Relaxed structures from a DFT study of an O vacancy near the interface of amorphous HfO2 on amorphous Al2O3

They can include metastable forms and reference structures, such as a clean host or a free molecule. Learned potentials proposed many of the starting structures, and made any amorphous part.

A reaction's end (Al52H2Hf40O157), relaxed in r2SCAN:
251
Lattice="11 0 0 0 11 0 0 0 23.3476" pbc="T T T"
O 0.757 4.52 0.138
Hf 0.043 6.553 0.241
Hf 1.194 9.5 0.312
Hf 4.694 2.311 0.443
O 2.421 0.168 0.517
O 9.674 3.079 0.496
O 3.755 5.453 0.504
O 7.109 7.258 0.63
Hf 8.167 1.851 0.808
Hf 4.505 9.998 0.949
O 1.747 7.603 1.127
O 10.03 8.216 1.142
Hf 8.05 8.948 1.081
O 4.415 7.833 1.3
O 8.592 10.989 1.473
O 7.47 4.96 1.565
O 0.99 1.935 1.666
Hf 5.34 5.831 1.838
O 6.303 9.839 1.779
O 4.39 1.166 2.007
O 5.053 3.771 1.961
O 10.174 5.627 1.998
Hf 0.064 3.763 2.138
O 0.88 9.837 2.329
O 7.035 1.77 2.602
O 3.433 9.938 2.632
Hf 2.341 0.726 2.747
O 1.634 4.403 3.03
Hf 2.856 7.997 3.016
Hf 10.633 8.343 3.136
O 8.411 9.032 3.159
Hf 8.411 5.24 3.299
O 3.868 6.281 3.286
Hf 7.362 10.902 3.361
O 9.528 3.457 3.507
O 6.578 6.444 3.478
O 1.14 7.168 3.641
Hf 5.267 2.644 3.664
O 3.447 1.854 4.122
O 9.361 6.942 4.157
O 7.082 3.965 4.343
O 1.229 0.85 4.429
O 8.94 0.567 4.48
O 4.482 4.242 4.62
Hf 2.566 5.18 4.589
Hf 7.396 7.921 4.707
O 6.311 9.744 4.685
O 3.122 8.529 4.904
O 10.713 9.161 4.951
O 6.437 1.546 5.133
Hf 8.371 2.513 5.053
Hf 10.736 0.1 5.473
O 1.88 3.521 5.558
Hf 5.645 5.556 5.694
O 7.677 6.073 5.812
O 5.69 7.595 5.834
O 4.148 0.269 6.011
O 1.204 6.05 5.993
Hf 4.555 9.283 5.952
Hf 2.604 1.637 6.09
O 9.957 5.021 6.099
Hf 10.381 7.143 6.056
O 10.251 2.074 6.198
O 8.533 8.587 6.201
O 3.723 5.951 6.4
O 1.372 0.02 6.814
O 8.037 3.126 6.934
O 4.347 2.803 7.03
Hf 0.579 4.102 6.984
Hf 5.612 1.21 7.155
O 0.755 8.21 7.258
O 9.841 10.598 7.423
O 7.676 0.771 7.525
Hf 8.354 5.069 7.498
O 6.205 4.977 7.556
Hf 2.394 6.998 7.557
Hf 7.846 9.786 7.574
O 5.805 10.052 7.64
O 3.492 8.773 7.703
O 1.572 2.416 7.81
O 9.529 6.86 7.854
Hf 9.371 1.772 8.091
O 1.548 5.269 8.322
Hf 0.594 9.933 8.331
O 10.036 3.787 8.42
O 3.806 0.732 8.573
Hf 4.915 3.951 8.755
O 5.991 2.218 8.959
H 5.202 8.129 9.348
Hf 4.17 9.861 9.325
O 10.973 0.814 9.359
O 4.195 5.804 9.444
O 8.193 9.078 9.355
Hf 2.224 1.639 9.56
O 8.333 5.436 9.56
O 3.165 3.467 9.686
O 2.074 10.316 9.729
O 2.075 7.3 9.758
Hf 9.391 7.284 9.852
O 10.892 8.711 9.899
O 8.861 2.167 10.019
Hf 2.231 5.273 10.223
O 5.873 10.712 10.363
O 0.796 3.851 10.547
Hf 9.603 4.047 10.529
O 5.67 3.818 10.825
Hf 5.727 1.699 10.895
Hf 4.669 7.13 10.937
O 10.496 6.046 11.019
O 3.61 8.888 11.128
O 3.808 1.4 11.178
Hf 7.388 9.618 11.196
Hf 10.239 0.875 11.3
H 5.906 8.503 11.254
Hf 1.493 8.841 11.269
O 1.347 1.47 11.537
O 8.395 7.823 11.508
O 8.238 0.36 11.787
O 3.201 6.054 11.958
O 10.239 2.709 12.124
O 8.288 4.372 12.086
Al 6.548 4.61 12.101
O 6.223 6.366 12.056
O 0.011 10.129 12.085
Al 0.946 3.203 12.195
Al 2.809 1.197 12.673
O 6.513 2.076 12.747
Al 10.764 6.26 12.769
O 1.111 7.464 12.815
Al 7.532 7.283 13.009
O 0.71 4.786 13.098
O 7.122 9.106 13.147
O 2.166 10.481 13.217
O 2.309 2.901 13.334
Al 8.16 1.345 13.387
O 4.327 0.618 13.598
O 9.103 6.3 13.58
Al 2.739 6.637 13.605
O 9.859 0.724 13.689
O 6.609 4.518 13.903
Al 0.379 10.664 13.87
Al 8.402 4.525 14.008
O 3.591 8.201 13.965
Al 5.657 1.541 14.223
Al 3.623 10.025 14.244
O 8.687 2.801 14.337
O 4.391 5.841 14.452
O 7.062 0.493 14.603
Al 1.564 4.106 14.663
O 6.77 7.243 14.766
Al 6.896 9.73 14.762
O 0.905 1.202 14.888
Al 10.278 2.11 14.928
Al 4.923 7.504 15.005
Al 5.387 4.586 15.147
O 1.976 5.865 15.064
O 10.85 9.631 15.211
O 10.878 3.814 15.34
O 5.215 9.485 15.299
O 5.223 2.762 15.439
O 8.25 9.155 15.726
O 8.453 5.187 15.814
O 3.15 10.854 15.758
Al 8.226 7.28 15.914
Al 2.237 1.366 16.021
O 2.444 3.217 15.973
O 10.004 7.063 16.213
O 9.706 1.212 16.346
Al 10.283 5.18 16.436
Al 9.359 10.416 16.391
Al 0.075 8.442 16.499
O 4.298 7.313 16.662
Al 2.331 6.273 16.804
O 5.864 4.886 16.886
Al 4.362 10.304 17.008
O 1.645 7.925 17.147
Al 5.547 2.369 17.202
Al 7.648 4.677 17.343
O 0.774 5.498 17.34
O 5.38 0.684 17.43
O 7.282 2.855 17.38
O 7.361 7.138 17.492
O 8.054 0 17.629
Al 8.566 1.674 17.577
O 10.389 9.682 17.646
O 2.531 1.561 17.731
Al 2.563 3.399 17.77
Al 5.613 7.599 17.798
O 3.221 5.17 17.906
O 9.629 4.396 17.953
O 5.52 9.31 18.008
O 2.96 10.082 18.179
O 4.436 3.154 18.422
Al 4.928 4.969 18.464
Al 2.124 8.668 18.68
Al 6.83 10.308 18.659
O 1.193 3.534 18.938
Al 0.197 5.035 19.011
O 7.641 5.136 19.083
Al 2.702 0.517 19.236
O 9.172 2.073 19.154
O 5.329 6.58 19.172
Al 10.71 10.377 19.247
Al 8.007 7.006 19.273
O 0.872 0.643 19.529
O 9.721 6.946 19.515
O 7.619 8.901 19.482
Al 8.847 3.862 19.599
O 0.713 9.005 19.7
O 1.127 6.274 19.934
O 3.087 7.924 19.918
O 6.714 0.453 20.095
Al 1.01 2.305 20.193
O 2.763 1.992 20.288
O 5.37 4.444 20.269
Al 3.989 3.214 20.385
O 9.466 10.791 20.399
Al 8.281 1.292 20.535
O 10.301 4.256 20.544
Al 0.017 7.571 20.459
O 3.803 10.655 20.513
Al 2.701 6.317 20.754
O 7.865 3.063 20.875
Al 5.735 6.107 20.979
O 7.265 7.015 20.999
O 2.99 4.539 21.099
Al 3.993 8.902 21.124
Al 7.249 8.758 21.194
Al 5.293 0.333 21.256
O 5.084 2.257 21.413
Al 6.399 3.504 21.643
O 5.665 9.399 21.56
O 4.331 6.979 21.704
O 0.484 2.418 21.9
Al 9.54 10.639 22.146
O 0.075 8.105 22.171
O 8.471 1.02 22.313
Al 10.383 3.879 22.344
O 6.399 5.117 22.402
O 1.939 6.353 22.395
O 8.387 9.32 22.434
O 9.441 5.551 22.71
O 3.112 8.977 22.75
Al 2.505 4.573 22.876
O 0.078 10.97 22.89
O 5.165 0.422 23.033
O 2.829 2.811 23.216
Al 1.353 1.558 23.273
O 6.623 2.745 23.3
Al 7.777 5.743 23.323
Al 3.307 7.163 23.337

A reaction's end (Al52H2Hf40O157), relaxed in r2SCAN:
251
Lattice="11 0 0 0 11 0 0 0 23.3476" pbc="T T T"
Al 3.319 7.163 0.013
O 0.767 4.517 0.145
Hf 0.06 6.555 0.24
Hf 1.204 9.502 0.337
Hf 4.704 2.299 0.445
O 2.428 0.168 0.534
O 9.684 3.08 0.505
O 3.766 5.453 0.524
O 7.136 7.263 0.617
Hf 8.178 1.849 0.811
Hf 4.525 9.992 0.968
O 10.066 8.232 1.148
Hf 8.078 8.948 1.091
O 1.76 7.606 1.156
O 4.435 7.828 1.32
O 8.607 10.988 1.471
O 7.491 4.962 1.564
O 0.998 1.936 1.677
Hf 5.363 5.82 1.846
O 6.325 9.831 1.794
O 4.41 1.156 2.013
O 5.072 3.761 1.96
O 10.199 5.644 2.007
Hf 0.083 3.767 2.146
O 0.896 9.846 2.353
O 7.06 1.768 2.615
O 3.45 9.935 2.649
Hf 2.346 0.716 2.761
O 1.655 4.404 3.038
Hf 2.896 7.997 3.058
Hf 10.669 8.317 3.147
O 8.445 9.032 3.166
Hf 8.437 5.254 3.303
O 3.912 6.283 3.322
Hf 7.387 10.898 3.372
O 9.549 3.471 3.52
O 6.619 6.451 3.468
Hf 5.278 2.627 3.664
O 1.186 7.156 3.678
O 3.465 1.83 4.134
O 9.407 6.945 4.178
O 7.097 3.979 4.347
O 1.245 0.847 4.445
O 8.963 0.565 4.484
O 4.494 4.221 4.609
Hf 2.584 5.172 4.605
Hf 7.441 7.93 4.718
O 6.345 9.756 4.716
O 3.159 8.545 4.947
O 10.765 9.146 4.966
O 6.447 1.56 5.147
Hf 8.386 2.514 5.055
Hf 10.752 0.092 5.49
O 1.887 3.518 5.566
Hf 5.686 5.545 5.641
O 7.71 6.084 5.8
O 5.696 7.577 5.774
O 1.272 6.054 6.032
Hf 4.605 9.28 5.998
O 4.161 0.262 6.057
Hf 2.614 1.631 6.1
O 10.008 5.066 6.129
Hf 10.466 7.175 6.089
O 10.27 2.076 6.196
O 8.568 8.615 6.202
O 3.776 5.887 6.44
O 1.399 0.019 6.835
O 8.072 3.15 6.925
O 4.331 2.807 7.005
Hf 0.608 4.118 7.008
Hf 5.635 1.222 7.176
O 0.866 8.214 7.303
O 9.876 10.6 7.416
O 7.702 0.776 7.514
O 6.238 4.979 7.514
Hf 8.388 5.097 7.495
Hf 2.494 6.968 7.625
Hf 7.88 9.782 7.611
O 5.839 10.093 7.677
O 1.589 2.426 7.832
O 3.672 8.686 7.815
O 9.568 6.917 7.871
H 6.877 7.528 7.918
Hf 9.392 1.776 8.089
O 10.051 3.795 8.423
O 1.527 5.3 8.374
Hf 0.619 9.94 8.365
O 3.845 0.78 8.634
H 6.534 7.767 8.57
Hf 4.879 4 8.653
O 5.996 2.319 8.929
O 4.172 5.901 9.341
O 10.974 0.816 9.37
O 8.374 9.263 9.425
Hf 4.262 9.904 9.398
O 8.353 5.467 9.55
Hf 2.225 1.651 9.593
O 3.171 3.515 9.693
O 2.108 10.329 9.754
O 2.153 7.301 9.861
Hf 9.406 7.325 9.876
O 10.96 8.688 9.921
O 8.84 2.179 10.002
Hf 2.191 5.258 10.277
O 5.859 10.88 10.383
Hf 9.583 4.052 10.518
O 0.771 3.838 10.562
O 5.634 3.941 10.79
Hf 5.654 1.839 10.882
Hf 4.606 7.125 10.875
O 10.499 6.062 11.021
Hf 7.267 9.611 11.117
O 3.758 1.475 11.226
O 3.656 8.898 11.182
Hf 10.187 0.851 11.296
Hf 1.513 8.873 11.319
O 8.356 7.858 11.508
O 1.303 1.467 11.562
O 8.215 0.32 11.784
O 3.205 6.008 11.989
O 6.167 6.47 12.008
O 10.18 2.699 12.114
O 8.261 4.421 12.061
Al 6.527 4.708 12.059
O 10.984 10.121 12.095
Al 0.885 3.19 12.214
Al 2.76 1.217 12.704
O 6.473 2.099 12.723
Al 10.743 6.276 12.776
O 1.109 7.458 12.828
Al 7.487 7.317 12.997
O 6.852 9.088 13.039
O 0.645 4.78 13.108
O 2.139 10.466 13.197
O 2.259 2.918 13.346
Al 8.124 1.344 13.35
O 4.262 0.644 13.641
O 9.069 6.335 13.574
Al 2.734 6.63 13.622
O 9.824 0.727 13.686
O 6.584 4.593 13.857
Al 0.347 10.667 13.863
Al 8.375 4.542 13.982
O 3.544 8.209 13.993
Al 5.625 1.556 14.207
O 8.643 2.811 14.312
Al 3.578 10.027 14.255
O 7.023 0.486 14.55
O 4.37 5.873 14.469
Al 1.531 4.096 14.671
Al 6.836 9.724 14.694
O 6.748 7.277 14.752
O 0.876 1.202 14.876
Al 10.235 2.113 14.916
Al 4.894 7.535 15.02
Al 5.383 4.621 15.129
O 1.952 5.849 15.07
O 10.833 9.631 15.207
O 10.846 3.805 15.348
O 5.179 9.499 15.307
O 5.22 2.812 15.397
O 8.231 9.168 15.626
O 8.428 5.196 15.799
O 3.072 10.813 15.772
Al 8.212 7.288 15.89
Al 2.199 1.349 16.032
O 2.414 3.204 15.98
O 9.987 7.07 16.207
O 9.664 1.206 16.328
Al 10.256 5.178 16.434
Al 9.333 10.409 16.351
Al 0.063 8.446 16.498
O 4.305 7.342 16.684
Al 2.288 6.262 16.809
O 5.855 4.895 16.879
Al 4.349 10.305 16.995
O 1.631 7.923 17.148
Al 5.514 2.401 17.163
O 5.309 0.727 17.324
Al 7.64 4.661 17.331
O 0.738 5.501 17.35
O 7.257 2.849 17.363
O 7.365 7.17 17.486
Al 8.524 1.653 17.564
O 10.355 9.687 17.632
O 8.022 10.975 17.605
O 2.494 1.554 17.741
Al 2.543 3.393 17.775
Al 5.619 7.625 17.81
O 9.598 4.379 17.938
O 3.202 5.178 17.899
O 5.531 9.341 18.028
O 2.966 10.074 18.195
O 4.416 3.167 18.413
Al 4.913 4.985 18.454
Al 2.125 8.661 18.682
Al 6.877 10.258 18.696
O 1.177 3.543 18.947
Al 0.169 5.046 19.026
O 9.144 2.055 19.135
O 7.627 5.13 19.07
Al 2.697 0.512 19.244
O 5.331 6.589 19.175
Al 10.701 10.376 19.234
Al 8.017 6.98 19.269
O 0.865 0.635 19.547
O 9.738 6.887 19.504
O 7.66 8.87 19.508
Al 8.83 3.845 19.586
O 0.692 8.992 19.677
O 3.075 7.924 19.937
O 1.13 6.26 19.955
O 6.716 0.439 20.089
Al 1.009 2.306 20.197
O 2.762 1.994 20.285
O 5.366 4.444 20.266
Al 3.989 3.215 20.383
O 9.462 10.786 20.395
Al 8.277 1.286 20.534
O 10.28 4.235 20.543
Al 0.017 7.56 20.455
O 3.796 10.652 20.531
Al 2.703 6.315 20.772
O 7.851 3.052 20.864
Al 5.736 6.1 20.981
O 7.28 6.989 21.004
O 2.995 4.537 21.116
Al 3.994 8.898 21.137
Al 7.262 8.729 21.218
Al 5.295 0.323 21.255
O 5.083 2.25 21.412
O 5.677 9.386 21.546
Al 6.395 3.498 21.644
O 4.337 6.975 21.714
O 0.493 2.418 21.908
Al 9.553 10.639 22.143
O 0.08 8.095 22.165
O 8.485 1.022 22.311
Al 10.389 3.877 22.349
O 6.399 5.108 22.408
O 1.951 6.355 22.418
O 8.403 9.317 22.44
O 9.456 5.548 22.714
O 3.127 8.975 22.772
Al 2.518 4.571 22.893
O 0.09 10.963 22.892
O 5.176 0.408 23.035
O 2.838 2.807 23.229
Al 1.36 1.557 23.283
O 6.631 2.734 23.299
Al 7.787 5.74 23.317

A reaction's end (Al52H2Hf40O157), relaxed in r2SCAN:
251
Lattice="11 0 0 0 11 0 0 0 23.3476" pbc="T T T"
Al 3.315 7.168 0.01
O 0.76 4.524 0.143
Hf 0.054 6.561 0.245
Hf 1.198 9.506 0.335
Hf 4.697 2.312 0.443
O 2.422 0.174 0.526
O 9.675 3.086 0.504
O 3.759 5.458 0.522
O 7.128 7.268 0.627
Hf 8.172 1.853 0.818
Hf 4.516 9.998 0.958
Hf 8.071 8.953 1.091
O 1.755 7.612 1.155
O 10.055 8.235 1.154
O 4.428 7.83 1.32
O 8.595 10.991 1.479
O 7.481 4.976 1.584
O 0.99 1.942 1.671
Hf 5.356 5.825 1.847
O 6.311 9.833 1.799
O 4.397 1.167 2.01
O 5.062 3.767 1.959
O 10.191 5.65 2.013
Hf 0.069 3.773 2.145
O 0.883 9.857 2.349
O 7.053 1.766 2.63
O 3.437 9.938 2.634
Hf 2.33 0.716 2.752
O 1.645 4.412 3.026
Hf 2.898 7.999 3.055
Hf 10.664 8.323 3.152
O 8.425 9.033 3.172
Hf 8.425 5.261 3.328
O 3.908 6.284 3.328
Hf 7.364 10.889 3.374
O 9.534 3.475 3.522
O 6.59 6.462 3.484
Hf 5.26 2.625 3.661
O 1.187 7.17 3.679
O 3.458 1.806 4.14
O 9.402 6.955 4.181
O 7.074 3.977 4.339
O 1.216 0.858 4.428
O 8.929 0.557 4.5
O 4.474 4.212 4.608
Hf 2.568 5.17 4.602
Hf 7.431 7.931 4.732
O 6.339 9.761 4.754
O 3.179 8.56 4.94
Hf 8.361 2.513 5.049
O 10.749 9.153 4.97
O 6.411 1.574 5.165
Hf 10.737 0.1 5.483
O 1.869 3.509 5.547
Hf 5.673 5.551 5.621
O 7.704 6.067 5.77
O 5.716 7.587 5.85
O 1.253 6.045 6.025
Hf 4.594 9.266 6.038
O 4.147 0.257 6.099
Hf 2.588 1.626 6.091
O 9.979 5.067 6.127
Hf 10.451 7.173 6.101
O 10.252 2.078 6.187
O 8.56 8.607 6.213
O 3.756 5.881 6.426
O 1.375 0.014 6.815
O 8.055 3.148 6.916
O 4.289 2.822 7.017
Hf 0.571 4.096 6.985
Hf 5.606 1.258 7.186
O 0.848 8.207 7.307
O 9.848 10.618 7.433
O 7.664 0.804 7.534
O 6.216 4.955 7.475
Hf 8.361 5.091 7.494
Hf 7.866 9.818 7.576
Hf 2.465 6.912 7.653
O 5.82 10.09 7.734
O 1.571 2.417 7.812
O 9.522 6.915 7.868
O 3.666 8.654 7.866
Hf 9.372 1.783 8.091
O 10.027 3.768 8.413
O 1.42 5.277 8.368
Hf 0.605 9.932 8.358
Hf 4.804 4.068 8.631
O 3.816 0.791 8.659
O 5.944 2.377 8.938
O 3.868 5.906 9.226
O 10.989 0.839 9.363
O 8.217 9.169 9.371
Hf 4.235 9.953 9.387
Hf 2.181 1.7 9.605
O 8.383 5.427 9.55
H 6.099 6.646 9.567
O 3.131 3.52 9.704
O 2.094 10.317 9.743
O 1.898 7.305 9.86
Hf 9.362 7.308 9.873
O 10.839 8.773 9.912
O 8.826 2.152 10.01
H 5.799 8.577 10.122
Hf 2.083 5.296 10.298
O 5.843 10.902 10.449
O 0.743 3.76 10.545
Hf 9.575 4.017 10.517
O 5.567 4.018 10.829
Hf 4.735 7.016 10.769
Hf 5.6 1.904 10.873
O 10.51 6.05 11.007
O 3.673 8.803 11.037
O 3.727 1.483 11.228
Hf 7.304 9.685 11.151
Hf 10.251 0.818 11.293
Hf 1.511 8.816 11.258
O 8.374 7.907 11.533
O 1.299 1.444 11.587
O 8.288 0.278 11.798
O 3.253 5.972 11.921
O 10.168 2.663 12.133
O 8.265 4.419 12.066
Al 6.537 4.741 12.078
O 6.184 6.499 12.107
O 0.015 10.102 12.115
Al 0.875 3.167 12.223
Al 2.769 1.207 12.722
O 6.516 2.082 12.683
Al 10.758 6.271 12.764
O 1.143 7.432 12.802
Al 7.514 7.342 13.017
O 6.828 9.112 13.036
O 0.664 4.773 13.075
O 2.171 10.477 13.224
O 2.262 2.91 13.348
Al 8.173 1.356 13.35
O 4.301 0.646 13.624
O 9.092 6.334 13.57
Al 2.791 6.619 13.565
O 9.845 0.71 13.72
O 6.6 4.56 13.874
Al 0.378 10.656 13.874
Al 8.391 4.54 13.988
O 3.584 8.211 13.962
Al 5.661 1.563 14.182
O 8.668 2.812 14.326
Al 3.613 10.031 14.258
O 4.401 5.861 14.448
O 7.052 0.497 14.542
Al 1.555 4.105 14.66
Al 6.85 9.739 14.7
O 6.777 7.295 14.761
O 0.9 1.202 14.887
Al 10.263 2.111 14.928
O 1.988 5.856 15.036
Al 4.917 7.528 14.997
Al 5.393 4.603 15.134
O 10.861 9.629 15.22
O 10.869 3.817 15.335
O 5.197 9.504 15.316
O 5.239 2.785 15.409
O 8.253 9.182 15.62
O 8.448 5.199 15.801
O 3.121 10.845 15.773
Al 8.228 7.305 15.902
Al 2.225 1.365 16.031
O 2.437 3.216 15.975
O 9.999 7.076 16.216
O 9.701 1.218 16.351
Al 10.277 5.185 16.43
Al 9.358 10.419 16.353
Al 0.079 8.447 16.51
O 4.306 7.325 16.658
Al 2.329 6.273 16.783
O 5.869 4.897 16.875
Al 4.359 10.313 17.009
O 1.65 7.925 17.149
Al 5.538 2.383 17.178
Al 7.653 4.668 17.328
O 0.771 5.504 17.329
O 5.359 0.705 17.404
O 7.276 2.854 17.364
O 7.367 7.18 17.484
Al 8.547 1.661 17.572
O 10.366 9.688 17.64
O 8.037 10.986 17.601
O 2.524 1.567 17.74
Al 2.562 3.407 17.769
Al 5.615 7.616 17.797
O 9.627 4.396 17.943
O 3.223 5.18 17.891
O 5.518 9.326 18.026
O 2.962 10.085 18.192
O 4.439 3.168 18.416
Al 4.93 4.981 18.455
Al 2.129 8.668 18.684
Al 6.846 10.297 18.671
O 1.196 3.548 18.941
Al 0.194 5.048 19.008
O 9.153 2.072 19.145
O 7.638 5.142 19.064
Al 2.702 0.522 19.244
O 5.333 6.589 19.169
Al 10.706 10.385 19.239
Al 8.012 7.008 19.265
O 0.87 0.649 19.536
O 9.729 6.931 19.509
O 7.639 8.902 19.494
Al 8.844 3.865 19.592
O 0.704 9.006 19.688
O 1.131 6.275 19.943
O 3.084 7.931 19.934
O 6.717 0.457 20.094
Al 1.014 2.316 20.195
O 2.767 2.002 20.29
O 5.375 4.451 20.272
Al 3.994 3.223 20.386
O 9.468 10.8 20.399
Al 8.281 1.3 20.539
O 10.297 4.254 20.541
Al 0.017 7.573 20.458
O 3.802 10.66 20.528
Al 2.704 6.324 20.767
O 7.867 3.071 20.877
Al 5.738 6.112 20.982
O 7.272 7.011 20.994
O 2.996 4.546 21.111
Al 3.996 8.907 21.137
Al 7.258 8.752 21.204
Al 5.298 0.334 21.259
O 5.088 2.263 21.419
O 5.673 9.4 21.559
Al 6.403 3.511 21.65
O 4.337 6.982 21.714
O 0.486 2.424 21.904
Al 9.547 10.646 22.146
O 0.079 8.104 22.172
O 8.477 1.027 22.318
Al 10.384 3.885 22.346
O 6.404 5.122 22.413
O 1.946 6.361 22.412
O 8.397 9.324 22.44
O 9.449 5.555 22.719
O 3.124 8.98 22.77
Al 2.511 4.578 22.889
O 0.083 10.971 22.896
O 5.176 0.421 23.038
O 2.831 2.815 23.223
Al 1.353 1.564 23.279
O 6.63 2.747 23.308
Al 7.786 5.745 23.335
